Relaxed surfaces of Y2IrAlW2O12 (P21)

Miller indices refer to the conventional cell with roughly a = 5.1 Å, b = 7.3 Å, c = 11.0 Å, beta = 91.3°. A slab's termination, or an adsorbate's site, needn't be the most stable one. Unless it was free, the lattice is the bulk crystal's, which may come from another functional.

A (103) slab with NH3 added as an adsorbate (6 Al, 3 H, 6 Ir, 1 N, 72 O, 12 W and 12 Y atoms), relaxed in r2SCAN with the first 34 atoms held:
112
Lattice="7.3119 0 0 0 19.0593 0 0 0 24.1285" pbc="T T F"
O 0.697 2.545 6.416
O 6.487 10.636 6.391
O 3.76 5.336 6.937
O 1.969 17.239 6.94
O 6.989 5.422 6.99
Y 1.599 4.434 7.303
O 5.339 7.501 7.306
O 0.212 14.963 7.308
O 4.094 18.811 7.321
O 7.131 18.929 7.251
O 3.475 15.136 7.377
Ir 0.072 16.944 7.455
O 5.506 2.088 7.634
O 1.748 6.736 7.557
O 1.667 11.167 7.641
Al 7.184 7.061 7.713
Y 1.818 13.531 7.674
W 3.59 17.086 7.695
W 0.106 1.526 7.784
W 3.665 7.001 7.842
O 5.45 16.584 7.753
W 7.093 10.558 7.986
Al 3.855 1.369 8.139
O 1.979 1.096 8.23
Y 5.503 4.297 8.19
Y 5.524 14.401 8.229
O 0.299 8.787 8.283
O 6.925 12.549 8.319
O 3.172 8.724 8.422
Ir 3.521 10.697 8.354
O 3.918 12.714 8.484
O 3.415 3.233 8.746
O 0.318 3.441 8.813
O 5.429 10.282 8.883
O 0.489 17.375 9.346
O 4.048 6.186 9.39
O 6.774 6.359 9.378
O 3.205 17.25 9.439
O 7.094 1.17 9.759
O 4.024 1.031 9.899
O 1.848 13.302 9.855
O 0.287 10.822 10.205
O 4.12 14.761 10.233
O 6.862 14.798 10.25
Y 1.873 0.106 10.283
O 3.337 10.98 10.293
Ir 7.282 12.829 10.296
O 5.488 3.39 10.35
Al 0.062 2.908 10.539
Y 1.824 9.193 10.47
W 3.615 13.022 10.51
W 3.654 2.939 10.679
O 1.856 2.348 10.848
O 1.727 6.908 10.813
O 5.383 12.448 10.837
O 5.509 17.01 10.783
W 7.304 16.417 10.943
W 7.252 6.373 11.113
Al 3.711 16.464 11.093
Y 5.515 10.13 11.171
Y 5.535 0.202 11.34
Ir 3.624 6.522 11.331
O 6.953 8.337 11.301
O 1.828 15.957 11.278
O 0.456 4.612 11.408
O 3.21 4.556 11.367
O 3.936 8.533 11.45
O 0.367 18.316 11.728
O 5.499 6.023 11.774
O 3.43 18.182 11.871
O 6.862 2.099 12.19
O 3.11 12.931 12.241
O 0.402 13.186 12.232
O 4.144 1.969 12.277
O 1.8 9.08 12.777
O 3.966 15.903 12.812
O 7.063 16.118 12.882
O 0.266 6.632 13.194
O 6.837 10.644 13.187
O 3.256 6.785 13.305
Ir 7.221 8.665 13.331
Y 1.839 4.944 13.371
O 3.954 10.556 13.412
Y 1.838 15.065 13.432
O 5.627 18.252 13.396
Al 0.191 17.981 13.489
W 3.477 8.767 13.653
W 7.303 12.368 13.771
W 3.756 17.827 13.837
W 7.235 2.256 13.937
O 1.779 2.758 13.87
Y 5.47 5.79 13.932
O 5.315 8.16 13.946
Al 3.508 12.282 13.919
O 1.843 17.262 13.993
O 5.401 12.618 14.079
Ir 3.712 2.407 14.166
O 0.425 0.529 14.32
O 7.118 4.199 14.27
O 3.842 4.38 14.326
Y 5.243 14.925 14.319
O 3.463 0.421 14.373
O 1.641 11.823 14.378
O 3.319 13.917 14.637
O 5.607 2.102 14.678
O 0.098 14.028 14.687
O 4.344 16.802 15.208
O 2.92 8.634 15.281
N 0.252 9.043 15.324
H 0.671 9.972 15.399
H 0.949 8.426 15.737
H 6.691 9.018 15.846

A (103) slab with NH3 added as an adsorbate (6 Al, 3 H, 6 Ir, 1 N, 72 O, 12 W and 12 Y atoms), relaxed in r2SCAN with the first 34 atoms held:
112
Lattice="7.3119 0 0 0 19.0593 0 0 0 24.1285" pbc="T T F"
O 0.697 2.545 6.416
O 6.487 10.636 6.391
O 3.76 5.336 6.937
O 1.969 17.239 6.94
O 6.989 5.422 6.99
Y 1.599 4.434 7.303
O 5.339 7.501 7.306
O 0.212 14.963 7.308
O 4.094 18.811 7.321
O 7.131 18.929 7.251
O 3.475 15.136 7.377
Ir 0.072 16.944 7.455
O 5.506 2.088 7.634
O 1.748 6.736 7.557
O 1.667 11.167 7.641
Al 7.184 7.061 7.713
Y 1.818 13.531 7.674
W 3.59 17.086 7.695
W 0.106 1.526 7.784
W 3.665 7.001 7.842
O 5.45 16.584 7.753
W 7.093 10.558 7.986
Al 3.855 1.369 8.139
O 1.979 1.096 8.23
Y 5.503 4.297 8.19
Y 5.524 14.401 8.229
O 0.299 8.787 8.283
O 6.925 12.549 8.319
O 3.172 8.724 8.422
Ir 3.521 10.697 8.354
O 3.918 12.714 8.484
O 3.415 3.233 8.746
O 0.318 3.441 8.813
O 5.429 10.282 8.883
O 0.49 17.367 9.346
O 4.051 6.182 9.386
O 6.778 6.386 9.383
O 3.209 17.253 9.441
O 7.091 1.161 9.765
O 4.026 1.024 9.899
O 1.845 13.303 9.857
O 0.285 10.82 10.204
O 4.121 14.769 10.226
Y 1.877 0.11 10.285
O 5.499 3.394 10.343
O 3.336 10.988 10.292
Ir 7.279 12.826 10.298
O 6.864 14.796 10.26
Y 1.836 9.191 10.443
Al 0.066 2.88 10.53
W 3.612 13.032 10.506
W 3.67 2.932 10.71
O 1.722 6.895 10.782
O 5.379 12.452 10.837
O 5.511 17.015 10.791
O 1.858 2.336 10.861
W 7.306 16.419 10.942
W 7.273 6.309 11.113
Al 3.712 16.471 11.097
Y 5.492 10.149 11.179
Ir 3.622 6.529 11.317
O 6.996 8.359 11.332
O 1.832 15.96 11.282
Y 5.522 0.209 11.356
O 0.464 4.571 11.401
O 3.205 4.557 11.383
O 3.94 8.538 11.429
O 5.5 6.05 11.743
O 0.369 18.311 11.732
O 3.435 18.189 11.897
O 6.861 2.091 12.213
O 3.117 12.952 12.239
O 0.391 13.154 12.239
O 4.157 2.056 12.284
O 1.771 9.054 12.748
O 3.975 15.897 12.811
O 7.07 16.108 12.891
O 0.265 6.614 13.139
O 6.83 10.606 13.207
O 3.26 6.785 13.3
Ir 7.174 8.631 13.273
Y 1.886 4.911 13.37
O 3.953 10.547 13.353
Y 1.846 15.032 13.428
O 5.632 18.244 13.41
Al 0.202 17.956 13.489
W 3.435 8.774 13.639
W 0.013 12.326 13.783
Y 5.456 5.796 13.912
Al 3.527 12.271 13.91
W 3.772 17.79 13.859
W 7.239 2.243 13.956
O 1.787 2.735 13.987
O 5.321 8.161 13.986
O 1.856 17.235 14.006
O 5.408 12.593 14.071
O 7.113 4.187 14.235
O 0.443 0.508 14.315
Ir 3.727 2.343 14.331
O 3.868 4.377 14.312
O 1.685 11.828 14.324
Y 5.267 14.886 14.299
O 3.487 0.364 14.472
O 3.336 13.91 14.634
O 0.109 13.992 14.693
O 5.664 2.063 14.818
O 2.837 8.686 15.24
O 4.37 16.757 15.216
N 3.406 2.513 16.322
H 2.598 1.976 16.625
H 3.277 3.495 16.563
H 4.231 2.163 16.805

A (103) slab (6 Al, 6 Ir, 72 O, 12 W and 12 Y atoms), relaxed in r2SCAN with the first 34 atoms held:
108
Lattice="7.3119 0 0 0 19.0593 0 0 0 24.1285" pbc="T T F"
O 0.697 2.545 6.416
O 6.487 10.636 6.391
O 3.76 5.336 6.937
O 1.969 17.239 6.94
O 6.989 5.422 6.99
Y 1.599 4.434 7.303
O 5.339 7.501 7.306
O 0.212 14.963 7.308
O 4.094 18.811 7.321
O 7.131 18.929 7.251
O 3.475 15.136 7.377
Ir 0.072 16.944 7.455
O 5.506 2.088 7.634
O 1.748 6.736 7.557
O 1.667 11.167 7.641
Al 7.184 7.061 7.713
Y 1.818 13.531 7.674
W 3.59 17.086 7.695
W 0.106 1.526 7.784
W 3.665 7.001 7.842
O 5.45 16.584 7.753
W 7.093 10.558 7.986
Al 3.855 1.369 8.139
O 1.979 1.096 8.23
Y 5.503 4.297 8.19
Y 5.524 14.401 8.229
O 0.299 8.787 8.283
O 6.925 12.549 8.319
O 3.172 8.724 8.422
Ir 3.521 10.697 8.354
O 3.918 12.714 8.484
O 3.415 3.233 8.746
O 0.318 3.441 8.813
O 5.429 10.282 8.883
O 0.492 17.371 9.347
O 4.046 6.182 9.389
O 6.772 6.386 9.388
O 3.208 17.25 9.439
O 7.092 1.163 9.758
O 4.028 1.032 9.9
O 1.845 13.301 9.855
O 0.284 10.819 10.203
O 4.121 14.768 10.225
Y 1.879 0.095 10.283
O 5.49 3.389 10.349
O 3.337 10.987 10.292
Ir 7.279 12.825 10.297
O 6.863 14.795 10.252
Y 1.835 9.194 10.446
Al 0.06 2.88 10.531
W 3.612 13.033 10.508
W 3.654 2.935 10.681
O 1.859 2.338 10.845
O 1.723 6.892 10.795
O 5.378 12.454 10.836
O 5.514 17.008 10.784
W 7.309 16.411 10.946
W 7.268 6.316 11.118
Al 3.715 16.464 11.097
Y 5.489 10.154 11.183
Y 5.534 0.191 11.346
Ir 3.623 6.522 11.328
O 6.99 8.359 11.334
O 1.833 15.955 11.279
O 0.463 4.579 11.401
O 3.208 4.552 11.372
O 3.937 8.529 11.421
O 0.372 18.312 11.729
O 5.501 6.045 11.77
O 3.436 18.182 11.871
O 6.865 2.093 12.19
O 3.114 12.96 12.239
O 0.391 13.167 12.236
O 4.149 1.977 12.282
O 1.772 9.064 12.742
O 3.973 15.903 12.815
O 7.07 16.11 12.881
O 0.261 6.63 13.148
O 6.829 10.622 13.199
O 3.266 6.797 13.306
Ir 7.177 8.647 13.272
O 3.954 10.557 13.343
Y 1.865 4.943 13.395
Y 1.846 15.048 13.436
O 5.635 18.248 13.399
Al 0.198 17.977 13.49
W 3.437 8.786 13.642
W 0.008 12.344 13.781
W 3.762 17.817 13.845
W 7.244 2.258 13.935
O 1.792 2.76 13.877
Al 3.526 12.284 13.912
Y 5.471 5.813 13.951
O 5.32 8.177 13.986
O 1.85 17.255 13.994
O 5.402 12.609 14.063
Ir 3.725 2.398 14.174
O 0.438 0.532 14.309
O 7.129 4.207 14.253
O 3.866 4.381 14.31
O 1.682 11.845 14.318
Y 5.253 14.91 14.324
O 3.473 0.414 14.379
O 3.332 13.922 14.639
O 5.622 2.102 14.687
O 0.103 14.007 14.69
O 2.826 8.707 15.236
O 4.353 16.799 15.212
